Relaxed surfaces of BiIn2S4 (Imma)

Miller indices refer to the conventional cell with roughly a = 8.0 Å, b = 8.2 Å, c = 11.4 Å. A slab's termination, or an adsorbate's site, needn't be the most stable one. Unless it was free, the lattice is the bulk crystal's, which may come from another functional.

A (101) slab (4 Bi, 8 In and 16 S atoms), relaxed in r2SCAN+rVV10 with the first 11 atoms held:
28
Lattice="7.9705 0 0 -3.8609 6.973 0 0 0 26.4983" pbc="T T F"
S 2.034 5.848 11.995
S 3.942 2.148 12.07
S 0.141 2.266 12.126
S -1.776 5.97 12.07
In 5.987 3.518 12.816
In 2.04 1.147 13.682
In 2.202 5.748 14.548
S 3.939 0.027 15.238
S 0.138 0.145 15.294
S 1.995 3.296 15.294
S -1.815 3.418 15.369
In 1.964 5.889 7.026
In -1.891 3.463 7.637
S 3.986 4.697 8.792
S 2.121 1.099 8.977
S 5.872 1.058 8.957
S 0.113 4.809 8.957
Bi 7.969 -0.001 10.306
Bi 2.055 3.488 10.306
In 0.134 6.968 10.384
In 0.063 2.312 16.933
Bi 4.036 2.289 17.006
Bi -1.853 5.82 17.006
In 2.131 5.79 18.141
S 1.917 1.219 18.342
S 6.141 1.224 18.463
S 0.098 4.494 18.463
S 4.176 4.585 18.594

A (101) slab (8 Bi, 16 In and 32 S atoms), relaxed in r2SCAN+rVV10 with the first 22 atoms held:
56
Lattice="7.9705 0 0 -0.2488 13.9461 0 0 0 27.3639" pbc="T T F"
S 0.021 2.361 11.995
S 3.882 9.334 11.995
S 3.831 2.484 12.07
S 1.974 5.635 12.07
S 5.775 5.752 12.126
S 7.692 9.457 12.07
S 5.835 12.608 12.07
S 1.665 12.725 12.126
In 4.038 0.031 12.816
In -0.071 7.004 12.816
In 3.876 4.633 13.682
In 7.737 11.606 13.682
In 7.823 2.262 14.548
In 3.714 9.235 14.548
S 1.977 3.514 15.238
S 5.838 10.487 15.238
S 5.778 3.631 15.294
S 3.921 6.782 15.294
S 1.669 10.604 15.294
S -0.189 13.756 15.294
S 7.731 6.905 15.369
S 3.621 13.878 15.369
In 3.884 9.181 6.982
In 7.769 6.843 7.526
S 6.08 1.193 8.71
S 1.9 8.185 8.795
S 1.961 1.268 8.872
S 5.743 8.34 8.936
S 3.866 11.555 8.9
S 0.081 4.507 8.971
S 3.825 4.601 8.963
S 7.612 11.538 9.023
In 4.019 0.037 9.066
Bi 6.007 3.568 10.295
Bi 3.841 6.966 10.305
Bi 1.731 10.396 10.337
Bi -0.235 13.925 10.345
In 1.948 3.501 10.361
In 5.753 10.423 10.422
In 5.86 5.817 16.942
Bi 3.877 2.314 17.019
Bi 1.911 5.843 17.027
In 1.695 12.739 17.003
Bi 7.771 9.274 17.059
Bi 5.606 12.671 17.069
In 7.843 2.256 18.298
S 4.001 4.701 18.341
S 5.869 7.899 18.428
S -0.183 11.638 18.401
S 3.561 11.732 18.393
S 1.93 1.025 18.492
S 7.747 4.684 18.464
S 1.742 8.055 18.569
S 5.781 1.101 18.654
In 3.844 9.396 19.838
In 7.728 7.058 20.382

A (011) slab (4 Bi, 8 In and 16 S atoms), relaxed in r2SCAN+rVV10 with the first 11 atoms held:
28
Lattice="7.8757 0 0 3.9378 6.9299 0 0 0 26.8397" pbc="T T F"
S 3.938 0.032 11.999
S 7.876 0.035 12
S 1.979 3.292 12.091
S 5.896 3.292 12.091
In 7.876 4.61 13.039
Bi 3.938 2.203 13.8
In 3.938 6.726 14.561
S 1.979 1.114 15.51
S 5.896 1.114 15.51
S 3.938 4.374 15.602
S 7.876 4.372 15.6
In 7.876 4.525 7.346
Bi 7.876 0.037 7.552
S 5.863 5.873 8.885
S 9.888 5.873 8.885
S 7.876 2.132 9.035
S 3.938 2.15 9.098
In 2.012 1.104 10.54
In 5.864 1.104 10.54
Bi 3.938 4.453 10.504
In 1.953 3.333 17.187
In 5.922 3.333 17.187
Bi 7.876 6.792 17.213
In 3.938 6.796 18.096
S 3.938 2.288 18.452
S 7.876 2.276 18.565
S 5.939 5.511 18.67
S 9.812 5.511 18.67

A (001) slab (4 Bi, 8 In and 16 S atoms), relaxed in r2SCAN+rVV10:
28
Lattice="7.8757 0 0 0 8.094 0 0 0 25.7108" pbc="T T F"
In 3.938 3.576 7.528
S 1.869 5.58 7.563
S 6.007 5.58 7.563
Bi 0 3.883 7.715
In 2.091 6.197 10.025
In 5.785 6.197 10.025
S 0 7.814 9.961
S 3.938 7.952 10.01
S 3.938 4.327 10.195
S 0 3.967 10.272
In 0 1.709 11.426
S 1.964 5.979 12.736
S 5.912 5.979 12.736
Bi 3.938 8.081 12.814
Bi 3.938 4.034 12.897
S 1.964 1.932 12.975
S 5.912 1.932 12.975
In 0 5.756 14.285
S 0 8.014 15.439
S 3.938 0.28 15.516
In 2.091 2.15 15.686
In 5.785 2.15 15.686
S 0 3.767 15.75
S 3.938 3.905 15.701
Bi 0 7.93 17.996
S 1.869 1.533 18.148
S 6.007 1.533 18.148
In 3.938 7.623 18.182

A (110) slab (8 Bi, 16 In and 32 S atoms), relaxed in r2SCAN+rVV10 with the first 16 atoms held:
56
Lattice="7.9705 0 0 -0.0602 15.941 0 0 0 25.7491" pbc="T T F"
In 4.227 5.86 11.599
In 4.197 13.831 11.599
S 2.106 1.874 12.875
S 2.076 9.845 12.875
S 6.275 1.851 13.003
In 0.204 3.767 13.01
S 2.103 5.684 13.018
Bi 0.189 7.753 13.01
S 6.245 9.821 13.003
In 0.174 11.738 13.01
S 2.073 13.654 13.018
Bi 0.159 15.723 13.01
S 6.272 5.661 13.146
S 6.242 13.631 13.146
In 4.151 1.674 14.421
In 4.121 9.645 14.421
S 2.478 6.045 7.282
S 2.416 13.945 7.317
S 5.749 1.27 7.395
S 6.008 5.944 7.444
S 6.032 9.68 7.439
Bi 4.112 3.923 7.507
Bi 4.231 11.759 7.589
S 2.027 1.996 7.725
S 2.461 9.891 7.654
In 3.632 0.074 7.805
In 4.28 7.83 7.792
In 7.8 13.9 8.236
In 0.285 5.77 8.58
Bi 6.23 1.683 10.061
S 0.4 7.9 10.075
Bi 6.393 9.766 10.13
S 4.072 3.76 10.153
In 2.162 9.866 10.225
S 4.189 11.704 10.225
S 0.242 15.874 10.179
In 2.019 1.989 10.252
S 4.029 0.043 10.393
S 0.213 3.836 10.419
S 4.118 8.013 10.364
S 0.344 11.715 10.419
S 0.195 3.829 15.528
S 0.073 11.806 15.535
S 0.188 7.595 15.649
In 6.1 13.614 15.625
Bi 2.173 5.669 15.721
In 6.274 5.674 15.736
S 4.296 7.622 15.744
Bi 2.1 13.649 15.727
S 4.271 3.737 15.76
S 4.239 11.765 15.823
S -0.001 15.443 15.752
S 4.216 15.517 15.764
In 6.06 2.981 17.922
In 6.129 8.406 17.894
S 6.135 5.687 18.175
